Relaxed structures from a DFT study of an O vacancy near the interface of SiO2 on 4H-SiC(11-20)

They can include metastable forms and reference structures, such as a clean host or a free molecule. Learned potentials proposed many of the starting structures, and made any amorphous part.

A periodic cell (C80H4O56Si106, charge +2), relaxed in r2SCAN:
246
Lattice="10.6618 0 0 0 10.0772 0 0.455 0.5969 26.1351" pbc="T T T"
C 2.757 2.071 0.527
Si 2.795 0.148 0.614
C 8.173 2.068 0.631
C 4.543 7.101 0.649
Si 0.972 2.641 0.74
Si 6.391 2.714 0.67
C 0.909 4.525 0.722
C 6.343 4.611 0.666
Si 4.539 5.217 0.678
Si 9.915 5.352 0.742
C 10.042 7.209 0.728
Si 6.288 7.738 0.745
C 6.392 9.591 0.658
Si 8.116 0.148 0.827
C 1.074 9.515 0.755
Si 1.175 7.668 0.884
Si 0.133 0.159 2.247
Si 5.428 0.196 2.178
C 0.119 2.05 2.239
C 5.464 2.086 2.169
Si 3.675 2.684 2.154
Si 9.035 2.724 2.217
C 3.679 4.565 2.195
C 9.021 4.624 2.224
C 7.259 7.123 2.221
C 3.666 9.636 2.188
Si 1.899 5.169 2.271
Si 7.26 5.245 2.293
Si 3.705 7.728 2.257
Si 9.054 7.758 2.256
C 9.029 9.633 2.284
C 1.974 7.036 2.362
C 2.802 2.069 3.713
C 8.123 2.09 3.734
C 6.347 9.635 3.718
Si 2.799 0.175 3.757
Si 8.123 0.193 3.8
Si 1.023 2.683 3.791
Si 6.34 2.692 3.757
C 1.015 4.562 3.79
C 6.336 4.581 3.755
Si 4.561 5.213 3.767
Si 9.913 5.22 3.802
C 4.602 7.11 3.764
C 9.915 7.111 3.784
Si 1.034 7.722 3.833
Si 6.365 7.747 3.786
C 1.03 9.612 3.767
Si 0.132 0.172 5.324
Si 5.457 0.177 5.296
C 0.127 2.064 5.307
C 5.461 2.072 5.284
Si 3.683 2.693 5.289
Si 9.014 2.698 5.312
C 3.685 4.582 5.294
C 9.013 4.585 5.308
Si 1.909 5.209 5.337
Si 7.239 5.219 5.322
C 1.918 7.103 5.342
C 7.247 7.113 5.303
Si 3.692 7.733 5.318
Si 9.021 7.738 5.331
C 3.685 9.622 5.287
C 9.012 9.627 5.313
Si 2.796 0.174 6.846
C 2.794 2.069 6.819
C 8.124 2.072 6.835
Si 6.347 2.693 6.85
C 6.349 4.582 6.839
C 4.58 7.108 6.836
C 1.019 9.621 6.849
C 6.348 9.624 6.827
Si 8.125 0.178 6.861
Si 1.017 2.692 6.865
C 1.019 4.579 6.857
Si 4.574 5.214 6.852
Si 9.907 5.216 6.863
C 9.91 7.11 6.851
Si 1.025 7.732 6.879
Si 6.353 7.736 6.855
C 5.457 2.07 8.379
C 10.787 2.071 8.397
Si 3.68 2.692 8.377
Si 9.012 2.696 8.394
C 3.687 4.58 8.38
C 9.018 4.584 8.383
Si 1.912 5.213 8.408
Si 7.243 5.215 8.395
C 1.915 7.108 8.397
C 7.246 7.109 8.377
Si 3.69 7.731 8.386
Si 9.021 7.735 8.399
C 3.682 9.619 8.374
C 9.012 9.623 8.384
Si 5.457 10.253 8.386
Si 10.788 10.254 8.402
C 2.787 2.064 9.899
C 8.118 2.071 9.921
Si 6.342 2.693 9.94
C 1.026 4.582 9.939
C 6.357 4.581 9.925
Si 4.581 5.21 9.931
Si 9.914 5.215 9.928
C 4.587 7.103 9.9
C 9.918 7.109 9.922
Si 1.028 7.735 9.942
Si 6.361 7.734 9.924
C 1.011 9.626 9.933
C 6.343 9.623 9.918
Si 2.789 10.248 9.926
Si 8.12 10.253 9.93
Si 1.013 2.695 9.956
Si 3.667 2.685 11.441
C 7.275 7.109 11.445
Si 3.7 7.718 11.44
C 5.442 2.072 11.477
C 10.772 2.086 11.511
Si 9.001 2.696 11.466
C 3.694 4.567 11.461
C 9.031 4.584 11.455
Si 1.927 5.215 11.486
Si 7.254 5.213 11.469
C 1.925 7.109 11.464
Si 9.046 7.74 11.47
C 3.675 9.608 11.458
C 9.005 9.626 11.458
Si 5.439 10.257 11.465
Si 10.78 10.263 11.485
C 2.735 2.04 12.918
C 4.645 7.041 12.908
C 8.08 2.051 12.988
Si 6.328 2.692 13.042
C 6.375 4.575 13.022
Si 4.594 5.164 13.014
Si 9.948 5.237 12.978
C 9.95 7.119 13.01
Si 1.069 7.748 13.022
Si 6.38 7.744 12.964
C 0.997 9.624 13.017
C 6.302 9.634 12.994
Si 2.763 10.238 12.999
Si 8.081 10.231 12.996
Si 1.017 2.73 13.07
C 1.079 4.627 13.055
Si 3.564 2.596 14.448
Si 8.968 2.736 14.435
Si 3.855 7.684 14.412
C 9.033 4.614 14.483
Si 7.284 5.305 14.505
C 2.07 7.212 14.544
C 7.259 7.164 14.51
Si 9.018 7.706 14.541
C 3.721 9.526 14.489
C 8.984 9.561 14.476
Si 10.692 10.222 14.521
C 5.354 2.043 14.572
C 10.712 2.039 14.588
C 3.72 4.502 14.601
Si 1.987 5.33 14.614
Si 5.448 10.225 14.593
H 8.491 9.941 15.379
H 2.86 2.081 15.638
O 0.955 5.054 15.842
O 4.755 7.264 15.75
O 3.058 9.488 15.814
O 6.198 9.467 15.85
O 8.424 2.339 15.948
O 5.469 2.697 15.885
O 6.434 5.013 15.871
Si 10.009 5.31 15.928
O 9.696 6.922 15.867
O 0.554 9.473 15.877
O 0.318 2.429 16.001
Si 4.988 4.287 15.995
Si 6.293 7.82 15.984
Si 1.781 8.42 15.966
Si 9.652 2.794 16.932
O 9.587 4.411 17.23
O 4.372 4.606 17.45
O 1.671 7.63 17.364
O 6.939 7.49 17.451
O 9.606 2.017 18.319
Si 7.182 8.15 18.918
Si 4.616 4.256 18.992
Si 1.751 7.791 18.956
O 8.63 8.894 18.972
O 5.87 9.082 19.157
O 4.275 2.715 19.285
O 3.345 7.959 19.255
O 6.172 4.446 19.395
O 0.666 8.924 19.4
O 3.628 10.373 19.607
O 1.399 6.468 19.835
Si 4.414 9.008 19.846
Si 9.296 2.1 19.89
O 3.694 5.168 19.936
Si 9.853 9.216 20.003
Si 3.417 1.739 20.207
O 1.858 2.158 20.169
O 7.762 2.475 20.209
O 7.236 7.149 20.199
O 9.707 0.67 20.491
O 10.196 3.219 20.634
Si 6.911 3.761 20.66
Si 2.459 5.714 20.801
Si 1.016 3.044 21.201
O 7.798 4.901 21.38
O 9.704 8.385 21.389
O 4.635 8.673 21.422
O 1.665 4.489 21.505
Si 7.207 6.381 21.608
O 3.844 1.719 21.776
O 5.818 3.373 21.779
O 3.052 6.626 22.011
O 5.692 6.372 22.195
Si 4.437 7.385 22.37
Si 5.078 2.254 22.643
O 1.017 2.329 22.693
O 8.12 6.983 22.835
Si 9.016 8.341 22.828
O 6.124 1.102 23.016
O 8.041 9.57 23.192
O 4.432 7.896 23.91
Si 7.331 0.694 23.987
O 4.529 2.887 24.024
Si 0.897 3.269 23.971
O 10.037 3.873 24.009
O 10.163 8.277 23.981
O 8.398 1.957 24.101
O 2.24 4.047 24.337
Si 9.371 2.792 25.076
Si 3.654 3.654 25.104
Si 3.957 8.367 25.358
Si 10.321 8.977 25.413
O 6.518 10.549 25.414
O 0.515 2.518 25.499
O 4.316 5.091 25.501
O 7.508 7.67 25.519
O 0.961 9.987 25.521
O 3.877 10.004 25.47
H 6.165 2.917 25.572
O 9.326 5.659 25.574
Si 7.816 6.117 25.642
O 9.155 10.095 25.615
O 2.47 7.754 25.692
H 1.905 5.522 25.998

A periodic cell (C80H4O56Si106), relaxed in r2SCAN:
246
Lattice="10.6618 0 0 0 10.0772 0 0.455 0.5969 26.1351" pbc="T T T"
Si 2.811 0.157 0.617
C 2.817 2.079 0.579
C 8.109 2.112 0.564
C 4.564 7.071 0.648
Si 6.367 7.594 0.634
C 6.435 9.505 0.604
Si 8.129 0.214 0.716
Si 4.581 5.183 0.708
C 10.056 7.23 0.734
Si 1.014 2.638 0.766
Si 6.339 2.718 0.777
C 0.945 4.535 0.782
C 6.342 4.58 0.805
Si 9.937 5.359 0.785
C 1.093 9.518 0.752
Si 1.182 7.673 0.883
Si 9.026 2.729 2.149
Si 5.458 0.137 2.154
Si 0.133 0.172 2.222
C 5.458 2.026 2.249
Si 3.698 2.666 2.179
C 3.694 4.55 2.232
C 7.278 7.104 2.213
Si 3.73 7.709 2.241
Si 9.052 7.77 2.23
C 3.682 9.613 2.189
C 9.023 9.656 2.229
C 0.124 2.056 2.263
C 9.036 4.622 2.262
Si 1.923 5.163 2.287
Si 7.258 5.222 2.291
C 1.991 7.034 2.366
Si 2.809 0.165 3.744
C 2.8 2.058 3.737
C 8.138 2.087 3.727
C 6.365 9.612 3.721
Si 8.135 0.193 3.758
Si 1.019 2.68 3.793
Si 6.355 2.679 3.776
C 1.025 4.562 3.815
C 6.358 4.569 3.802
Si 4.587 5.197 3.775
Si 9.918 5.214 3.802
C 4.619 7.097 3.769
C 9.924 7.114 3.78
Si 1.044 7.719 3.819
Si 6.388 7.728 3.756
C 1.036 9.608 3.761
Si 0.141 0.167 5.306
Si 5.472 0.165 5.281
C 0.135 2.058 5.325
C 5.47 2.058 5.311
Si 3.691 2.682 5.289
Si 9.023 2.692 5.294
C 3.696 4.572 5.313
C 9.027 4.58 5.328
Si 1.921 5.202 5.336
Si 7.25 5.206 5.328
C 1.93 7.098 5.345
C 7.26 7.103 5.305
Si 3.708 7.722 5.304
Si 9.031 7.733 5.313
C 3.696 9.611 5.289
C 9.021 9.624 5.299
Si 2.806 0.167 6.834
Si 8.135 0.172 6.839
C 2.803 2.062 6.832
C 8.133 2.066 6.839
C 4.592 7.1 6.84
Si 6.367 7.727 6.839
C 1.028 9.615 6.849
C 6.359 9.615 6.829
Si 1.025 2.686 6.862
Si 6.356 2.686 6.852
C 1.031 4.574 6.87
C 6.361 4.575 6.862
Si 4.586 5.205 6.851
Si 9.918 5.21 6.859
C 9.921 7.106 6.852
Si 1.036 7.727 6.867
C 5.466 2.063 8.392
C 10.796 2.066 8.406
Si 3.688 2.685 8.375
Si 9.02 2.69 8.386
C 3.697 4.574 8.39
C 9.029 4.579 8.392
Si 1.922 5.207 8.404
Si 7.253 5.208 8.394
C 1.926 7.103 8.399
C 7.257 7.104 8.379
Si 3.702 7.724 8.375
Si 9.032 7.73 8.386
C 3.692 9.613 8.376
C 9.021 9.619 8.38
Si 5.468 10.245 8.376
Si 10.798 10.249 8.39
C 2.795 2.059 9.906
C 8.127 2.066 9.925
Si 6.35 2.688 9.938
C 1.036 4.578 9.945
C 6.366 4.577 9.934
Si 4.591 5.204 9.927
Si 9.923 5.21 9.924
C 4.597 7.098 9.902
C 9.928 7.105 9.922
Si 1.038 7.731 9.933
Si 6.372 7.728 9.914
C 1.019 9.622 9.933
C 6.352 9.618 9.919
Si 2.798 10.243 9.918
Si 8.13 10.248 9.919
Si 1.02 2.69 9.952
Si 3.674 2.681 11.439
C 7.285 7.106 11.444
Si 3.71 7.714 11.432
C 5.451 2.068 11.484
C 10.78 2.082 11.516
Si 9.009 2.693 11.464
C 3.702 4.564 11.465
C 9.04 4.581 11.458
Si 1.936 5.211 11.481
Si 7.263 5.209 11.466
C 1.935 7.106 11.464
Si 9.056 7.737 11.461
C 3.684 9.604 11.459
C 9.013 9.624 11.457
Si 5.449 10.253 11.458
Si 10.789 10.26 11.478
C 2.742 2.037 12.921
C 4.654 7.038 12.905
C 8.089 2.05 12.996
Si 6.336 2.69 13.043
C 6.384 4.573 13.023
Si 4.603 5.161 13.01
Si 9.956 5.234 12.974
C 9.958 7.117 13.007
Si 1.078 7.746 13.016
Si 6.389 7.741 12.956
C 1.004 9.622 13.015
C 6.31 9.632 12.992
Si 2.77 10.235 12.995
Si 8.089 10.23 12.991
Si 1.024 2.728 13.069
C 1.087 4.624 13.055
Si 3.572 2.596 14.447
Si 8.977 2.735 14.444
Si 3.861 7.682 14.405
C 9.042 4.614 14.482
Si 7.292 5.303 14.501
C 2.078 7.209 14.539
C 7.266 7.163 14.504
Si 9.025 7.706 14.532
C 3.726 9.524 14.488
C 8.992 9.561 14.472
Si 10.701 10.221 14.518
C 5.36 2.042 14.573
C 10.721 2.04 14.595
C 3.73 4.501 14.599
Si 1.996 5.328 14.607
Si 5.453 10.224 14.586
H 8.5 9.938 15.377
H 2.871 2.083 15.639
O 4.763 7.262 15.741
O 0.964 5.056 15.835
O 3.064 9.479 15.816
O 6.204 9.467 15.842
O 5.472 2.695 15.889
O 6.443 5.008 15.866
Si 10.018 5.316 15.921
O 9.706 6.928 15.858
O 0.564 9.472 15.872
O 8.441 2.346 15.963
O 0.33 2.431 16.008
Si 4.994 4.288 15.999
Si 6.3 7.819 15.975
Si 1.785 8.41 15.967
Si 9.669 2.809 16.948
O 9.596 4.43 17.225
O 4.372 4.625 17.439
O 6.947 7.486 17.431
O 1.65 7.609 17.353
O 9.642 2.07 18.349
Si 7.163 8.13 18.914
Si 4.557 4.303 19.003
Si 1.716 7.805 18.952
O 8.599 8.895 18.976
O 5.85 9.055 19.142
O 3.293 8.053 19.222
O 4.002 2.838 19.307
O 6.121 4.352 19.392
O 0.619 8.935 19.352
O 3.717 10.453 19.604
O 1.383 6.486 19.84
Si 4.399 9.038 19.85
Si 9.302 2.13 19.924
O 3.741 5.352 19.895
Si 9.826 9.228 20.005
O 7.205 7.083 20.139
Si 3.296 1.757 20.244
O 1.704 2.002 20.247
O 7.754 2.472 20.192
O 9.682 0.68 20.478
O 10.167 3.232 20.722
Si 6.866 3.718 20.683
Si 2.457 5.722 20.796
Si 0.986 2.993 21.305
O 1.753 4.41 21.401
O 7.728 4.882 21.391
O 9.713 8.415 21.389
O 4.588 8.669 21.412
Si 7.164 6.38 21.593
O 3.707 1.778 21.804
O 5.785 3.268 21.773
O 3.002 6.636 22.023
O 5.639 6.37 22.149
Si 4.398 7.387 22.38
Si 4.985 2.208 22.672
O 8.074 7.059 22.744
O 0.991 2.318 22.786
Si 8.982 8.396 22.824
O 5.9 0.932 22.982
O 8.036 9.666 23.133
Si 7.196 0.725 23.928
O 4.416 7.901 23.905
O 7.993 2.152 23.956
O 4.521 2.895 24.045
O 10.007 3.797 24.028
O 10.132 8.292 23.964
Si 0.827 3.156 24.161
O 2.208 4.028 24.339
Si 8.608 3.414 24.802
Si 3.62 3.669 25.122
Si 3.974 8.35 25.38
Si 10.31 8.992 25.403
O 6.491 10.487 25.381
O 4.321 5.09 25.522
Si 7.799 5.686 25.451
O 7.479 7.354 25.467
O 0.984 9.958 25.522
O 3.885 9.99 25.481
O 9.172 10.146 25.518
O 0.732 2.475 25.633
H 6.064 2.915 25.703
O 9.424 5.643 25.663
O 2.483 7.744 25.701
H 1.926 5.529 26.046

A periodic cell (C80H4O56Si106, charge -2), relaxed in r2SCAN:
246
Lattice="10.6618 0 0 0 10.0772 0 0.455 0.5969 26.1351" pbc="T T T"
Si 2.782 0.162 0.635
C 2.804 2.079 0.608
C 8.136 2.071 0.604
Si 6.223 2.705 0.576
C 6.325 4.627 0.746
Si 4.589 5.194 0.696
Si 9.81 5.314 0.696
C 4.562 7.101 0.67
C 10.026 7.19 0.743
Si 6.363 7.694 0.735
C 6.387 9.572 0.672
Si 8.101 0.216 0.767
Si 1 2.629 0.782
C 0.873 4.522 0.754
C 1.064 9.5 0.772
Si 1.151 7.652 0.882
Si 8.989 2.722 2.14
Si 0.107 0.169 2.235
Si 5.424 0.206 2.165
Si 3.703 2.68 2.186
C 3.658 4.565 2.228
Si 7.21 5.205 2.231
Si 3.709 7.718 2.247
Si 9.028 7.751 2.242
C 3.656 9.622 2.207
C 0.108 2.052 2.284
C 5.443 2.065 2.272
C 8.995 4.612 2.251
Si 1.879 5.159 2.26
C 7.259 7.109 2.279
C 9.009 9.635 2.261
C 1.968 7.03 2.372
Si 2.79 0.176 3.749
C 8.12 2.086 3.743
C 6.338 9.627 3.737
Si 8.109 0.196 3.765
C 2.784 2.067 3.755
Si 1.004 2.68 3.794
Si 6.335 2.694 3.755
C 0.997 4.562 3.812
C 6.333 4.581 3.799
Si 4.563 5.2 3.761
Si 9.885 5.207 3.776
C 4.596 7.105 3.785
C 9.908 7.108 3.796
Si 1.024 7.717 3.818
Si 6.368 7.74 3.777
C 1.018 9.608 3.78
Si 0.121 0.17 5.309
Si 5.456 0.181 5.283
C 0.115 2.061 5.338
C 5.456 2.069 5.333
Si 3.681 2.687 5.289
Si 9 2.694 5.289
C 3.674 4.578 5.318
C 9.004 4.582 5.328
Si 1.9 5.204 5.323
Si 7.225 5.212 5.312
C 7.241 7.11 5.332
Si 3.689 7.729 5.304
Si 9.012 7.734 5.314
C 3.679 9.618 5.303
C 9.003 9.624 5.316
C 1.912 7.101 5.354
Si 2.791 0.173 6.835
Si 8.117 0.176 6.843
C 2.786 2.067 6.846
Si 4.568 5.21 6.844
Si 9.898 5.211 6.849
Si 6.351 7.734 6.847
C 6.342 9.622 6.845
C 8.116 2.07 6.853
Si 1.008 2.689 6.859
Si 6.338 2.691 6.854
C 1.013 4.578 6.873
C 6.343 4.582 6.868
C 4.575 7.106 6.851
C 9.905 7.108 6.863
Si 1.019 7.73 6.865
C 1.012 9.619 6.861
C 5.45 2.069 8.409
C 10.78 2.07 8.416
Si 3.673 2.689 8.376
Si 9.003 2.694 8.384
C 3.682 4.579 8.397
C 9.013 4.583 8.397
Si 1.906 5.211 8.397
Si 7.236 5.213 8.389
C 1.911 7.107 8.407
C 7.242 7.109 8.394
Si 3.688 7.73 8.376
Si 9.017 7.734 8.387
C 3.677 9.618 8.388
C 9.007 9.623 8.394
Si 5.454 10.252 8.378
Si 10.783 10.253 8.392
C 2.78 2.063 9.917
C 8.113 2.071 9.937
Si 6.336 2.692 9.941
C 6.354 4.581 9.941
Si 4.577 5.208 9.925
Si 9.908 5.214 9.92
C 4.584 7.102 9.91
C 9.915 7.109 9.931
Si 1.026 7.735 9.933
Si 6.359 7.734 9.917
C 1.007 9.626 9.943
C 6.339 9.623 9.931
Si 2.786 10.246 9.92
Si 8.117 10.253 9.922
Si 1.006 2.694 9.951
C 1.022 4.582 9.95
Si 3.662 2.685 11.441
Si 3.699 7.719 11.433
C 5.438 2.072 11.496
C 10.767 2.086 11.523
Si 8.996 2.697 11.467
C 3.691 4.568 11.471
C 9.029 4.585 11.464
Si 1.924 5.215 11.48
Si 7.251 5.214 11.465
C 1.923 7.109 11.47
C 7.274 7.111 11.452
Si 9.044 7.742 11.463
C 3.672 9.609 11.468
C 9.001 9.628 11.466
Si 5.438 10.258 11.463
Si 10.777 10.264 11.479
C 2.73 2.042 12.929
C 4.645 7.043 12.911
C 8.077 2.054 13.006
Si 6.324 2.694 13.047
C 6.373 4.578 13.028
Si 4.592 5.166 13.011
Si 9.945 5.237 12.973
C 9.949 7.121 13.012
Si 6.381 7.746 12.958
Si 1.069 7.75 13.016
C 0.994 9.626 13.022
C 6.302 9.636 13
Si 2.761 10.239 12.998
Si 8.08 10.233 12.996
Si 1.012 2.731 13.069
C 1.077 4.628 13.059
Si 8.968 2.74 14.448
Si 3.856 7.688 14.408
Si 3.562 2.602 14.45
C 9.032 4.621 14.486
Si 7.28 5.308 14.503
C 2.073 7.213 14.541
C 7.258 7.168 14.509
Si 9.017 7.711 14.532
C 3.716 9.529 14.491
C 8.985 9.566 14.481
Si 10.695 10.223 14.523
C 5.35 2.047 14.576
C 10.713 2.044 14.597
C 3.721 4.505 14.605
Si 1.989 5.333 14.605
Si 5.444 10.23 14.585
H 8.495 9.941 15.387
H 2.867 2.091 15.648
O 4.76 7.273 15.747
O 0.956 5.064 15.835
O 3.058 9.481 15.823
O 6.194 9.479 15.847
O 5.466 2.696 15.896
O 6.432 5.011 15.869
Si 10.01 5.325 15.919
O 9.699 6.935 15.861
O 0.56 9.471 15.878
O 0.329 2.442 16.006
O 8.44 2.354 15.972
Si 4.985 4.289 16.006
Si 6.299 7.831 15.98
Si 1.782 8.408 15.971
Si 9.673 2.82 16.951
O 9.592 4.441 17.225
O 1.667 7.592 17.349
O 4.362 4.62 17.445
O 6.968 7.504 17.422
O 9.669 2.083 18.347
Si 1.757 7.812 18.949
Si 7.201 8.103 18.93
Si 4.561 4.3 19.013
O 8.639 8.867 19.001
O 3.332 8.086 19.186
O 5.898 9.037 19.177
O 3.943 2.869 19.334
O 0.66 8.95 19.316
O 6.131 4.286 19.361
O 3.795 10.479 19.585
Si 9.332 2.136 19.927
O 3.794 5.394 19.892
O 1.434 6.502 19.851
Si 4.435 9.048 19.862
Si 9.88 9.231 20.011
O 7.237 7.002 20.092
O 7.779 2.446 20.174
Si 3.319 1.742 20.282
O 1.72 1.945 20.283
O 9.72 0.685 20.454
O 10.205 3.236 20.714
Si 6.868 3.674 20.676
Si 2.503 5.722 20.808
Si 1.016 2.973 21.323
O 1.807 4.384 21.36
O 7.728 4.835 21.365
O 9.853 8.462 21.41
O 4.562 8.688 21.424
Si 7.205 6.343 21.585
O 5.781 3.22 21.746
O 3.745 1.73 21.831
O 3.039 6.624 22.039
O 5.676 6.42 22.11
Si 4.427 7.4 22.407
O 8.227 7.013 22.607
Si 5.02 2.181 22.716
O 1.017 2.305 22.792
Si 9.047 8.372 22.814
O 5.955 0.925 23.014
O 7.984 9.534 23.108
O 4.417 7.926 23.918
Si 7.234 0.613 23.977
O 8.218 1.892 23.969
O 4.544 2.907 24.048
O 10.16 8.295 23.979
O 10.04 3.726 24.102
Si 0.863 3.114 24.196
O 2.241 3.979 24.349
H 7.635 4.194 24.567
Si 8.683 3.174 24.891
Si 3.667 3.658 25.166
Si 7.582 5.992 25.224
Si 3.974 8.364 25.407
Si 10.255 8.958 25.448
O 6.466 10.404 25.399
O 4.236 5.137 25.54
O 3.847 10.004 25.486
O 9.243 5.627 25.616
O 7.636 7.69 25.609
O 0.94 9.924 25.55
O 9.125 10.104 25.577
O 0.783 2.401 25.651
O 2.484 7.742 25.711
H 1.875 5.497 26.023

A periodic cell (C80H4O56Si106, charge -2), relaxed in r2SCAN:
246
Lattice="10.6618 0 0 0 10.0772 0 0.455 0.5969 26.1351" pbc="T T T"
Si 2.801 0.151 0.624
C 2.809 2.073 0.584
C 8.132 2.067 0.622
C 6.421 9.527 0.644
Si 6.377 2.737 0.747
Si 4.597 5.181 0.698
Si 9.88 5.33 0.743
C 4.575 7.076 0.656
C 10.048 7.204 0.741
Si 6.392 7.626 0.666
Si 8.126 0.21 0.76
Si 1.002 2.627 0.775
C 0.917 4.524 0.771
C 6.346 4.587 0.766
C 1.085 9.501 0.759
Si 1.171 7.655 0.885
Si 0.129 0.157 2.232
Si 5.451 0.161 2.153
C 5.458 2.042 2.244
Si 3.704 2.67 2.176
Si 9.013 2.709 2.158
C 3.685 4.553 2.226
C 7.278 7.096 2.247
Si 3.729 7.705 2.242
Si 9.052 7.748 2.243
C 3.677 9.61 2.193
C 9.033 9.623 2.248
C 0.121 2.042 2.272
C 9.027 4.607 2.261
Si 1.908 5.154 2.274
Si 7.246 5.205 2.257
C 1.987 7.025 2.371
Si 2.808 0.161 3.745
C 2.798 2.054 3.737
C 8.132 2.08 3.743
C 6.36 9.612 3.725
Si 8.133 0.188 3.757
Si 1.018 2.673 3.79
Si 6.352 2.684 3.766
C 1.02 4.553 3.813
C 6.352 4.573 3.796
Si 4.583 5.194 3.765
Si 9.912 5.205 3.795
C 4.615 7.095 3.777
C 9.926 7.102 3.797
Si 1.043 7.711 3.824
Si 6.386 7.726 3.766
C 1.037 9.601 3.772
Si 0.136 0.164 5.305
Si 5.47 0.163 5.279
C 0.127 2.054 5.326
C 5.465 2.056 5.31
Si 3.688 2.679 5.283
Si 9.012 2.688 5.296
C 3.691 4.569 5.311
C 9.023 4.575 5.329
Si 1.916 5.196 5.331
Si 7.244 5.203 5.317
C 7.258 7.101 5.321
Si 3.707 7.721 5.305
Si 9.028 7.727 5.319
C 3.696 9.608 5.293
C 9.018 9.617 5.307
C 1.929 7.093 5.354
Si 2.805 0.164 6.83
Si 8.131 0.165 6.843
C 2.796 2.058 6.831
C 8.126 2.058 6.845
Si 6.351 2.682 6.843
Si 4.584 5.202 6.846
C 4.59 7.097 6.848
Si 6.366 7.726 6.843
C 6.355 9.613 6.836
Si 1.019 2.683 6.856
C 1.028 4.57 6.871
C 6.358 4.571 6.86
Si 9.915 5.205 6.853
C 9.919 7.101 6.862
Si 1.032 7.723 6.87
C 1.025 9.611 6.854
C 5.458 2.061 8.39
C 10.788 2.06 8.404
Si 3.682 2.682 8.369
Si 9.012 2.686 8.38
C 3.695 4.571 8.39
C 9.023 4.574 8.392
Si 1.918 5.201 8.398
Si 7.248 5.205 8.39
C 1.922 7.097 8.407
C 7.253 7.101 8.39
Si 3.697 7.722 8.377
Si 9.029 7.727 8.388
C 3.688 9.609 8.379
C 9.018 9.614 8.387
Si 5.464 10.245 8.371
Si 10.793 10.243 8.391
C 2.786 2.053 9.903
C 8.119 2.063 9.926
Si 1.013 2.686 9.942
Si 6.343 2.685 9.931
C 1.029 4.573 9.944
C 6.363 4.573 9.935
Si 4.587 5.2 9.922
Si 9.916 5.207 9.921
C 4.592 7.094 9.907
C 9.924 7.101 9.931
Si 1.035 7.728 9.932
Si 6.365 7.727 9.917
C 1.016 9.618 9.939
C 6.346 9.616 9.923
Si 2.793 10.235 9.917
Si 8.125 10.246 9.914
Si 3.666 2.677 11.43
C 7.279 7.101 11.449
Si 3.706 7.713 11.429
C 5.442 2.063 11.481
C 10.771 2.078 11.513
Si 9.001 2.689 11.46
C 3.694 4.559 11.464
C 9.035 4.577 11.46
Si 1.927 5.208 11.477
Si 7.256 5.206 11.46
C 1.929 7.101 11.47
Si 9.048 7.735 11.462
C 3.677 9.601 11.463
C 9.006 9.62 11.46
Si 5.441 10.246 11.46
Si 10.782 10.258 11.47
C 2.733 2.035 12.919
C 4.648 7.034 12.909
C 8.079 2.045 12.996
Si 6.325 2.686 13.035
C 6.373 4.569 13.022
Si 4.593 5.158 13.005
Si 9.948 5.231 12.968
C 9.952 7.113 13.012
Si 1.071 7.743 13.014
Si 6.385 7.74 12.952
C 0.997 9.619 13.018
C 6.306 9.628 12.997
Si 2.765 10.233 12.992
Si 8.082 10.223 12.991
Si 1.015 2.725 13.062
C 1.08 4.621 13.056
Si 3.564 2.595 14.441
Si 8.968 2.732 14.438
Si 3.855 7.679 14.403
C 9.033 4.612 14.48
Si 7.281 5.299 14.496
C 2.072 7.206 14.541
C 7.259 7.158 14.507
Si 9.017 7.704 14.528
C 3.717 9.521 14.49
C 8.986 9.559 14.478
Si 10.696 10.216 14.515
C 5.351 2.038 14.566
C 10.712 2.036 14.592
C 3.721 4.497 14.601
Si 1.988 5.324 14.6
Si 5.446 10.223 14.578
H 8.497 9.937 15.383
H 2.869 2.083 15.638
O 4.757 7.261 15.744
O 0.955 5.055 15.833
O 3.061 9.47 15.827
O 6.192 9.467 15.843
O 5.467 2.688 15.89
O 6.433 5.003 15.866
Si 10.01 5.316 15.913
O 9.697 6.926 15.861
O 0.561 9.472 15.875
O 8.436 2.346 15.963
O 0.324 2.429 16.008
Si 4.986 4.28 15.996
Si 6.294 7.821 15.971
Si 1.779 8.405 15.964
Si 9.664 2.811 16.943
O 9.591 4.432 17.222
O 4.368 4.615 17.44
O 6.947 7.493 17.427
O 1.644 7.599 17.351
O 9.641 2.076 18.346
Si 1.716 7.808 18.947
Si 7.166 8.118 18.919
Si 4.553 4.304 19.007
O 8.6 8.888 18.992
O 3.292 8.069 19.209
O 5.855 9.047 19.155
O 3.969 2.854 19.324
O 0.621 8.942 19.334
O 6.116 4.33 19.39
O 3.738 10.466 19.591
O 1.388 6.492 19.84
Si 9.306 2.138 19.923
O 3.748 5.375 19.883
Si 4.399 9.043 19.855
Si 9.835 9.231 20.013
O 7.203 7.046 20.114
O 7.76 2.474 20.187
Si 3.299 1.751 20.264
O 1.704 1.977 20.268
O 9.689 0.687 20.465
O 10.18 3.239 20.71
Si 6.861 3.709 20.693
Si 2.463 5.724 20.796
Si 0.989 2.985 21.318
O 1.771 4.398 21.377
O 7.72 4.877 21.385
O 9.767 8.438 21.402
O 4.562 8.682 21.417
Si 7.161 6.376 21.594
O 3.721 1.752 21.816
O 5.776 3.245 21.766
O 2.999 6.639 22.021
O 5.626 6.384 22.111
Si 4.394 7.394 22.392
Si 4.994 2.193 22.7
O 8.087 7.095 22.683
O 0.987 2.315 22.79
Si 8.998 8.413 22.83
O 5.911 0.925 23.01
O 8.043 9.673 23.112
O 4.408 7.906 23.908
Si 7.216 0.709 23.964
O 8.033 2.105 23.977
O 4.508 2.903 24.045
O 10.137 8.3 23.971
O 9.994 3.768 24.051
Si 0.806 3.142 24.181
O 2.195 4.012 24.333
Si 8.569 3.415 24.852
Si 3.605 3.667 25.134
Si 7.691 5.729 25.276
Si 3.983 8.348 25.399
Si 10.274 8.974 25.433
O 6.487 10.444 25.394
O 4.282 5.094 25.531
O 7.58 7.506 25.53
O 0.963 9.931 25.535
O 3.873 9.989 25.479
O 9.152 10.14 25.543
O 0.748 2.44 25.64
O 9.355 5.638 25.637
H 6.063 2.842 25.729
O 2.491 7.735 25.708
H 1.906 5.511 26.038
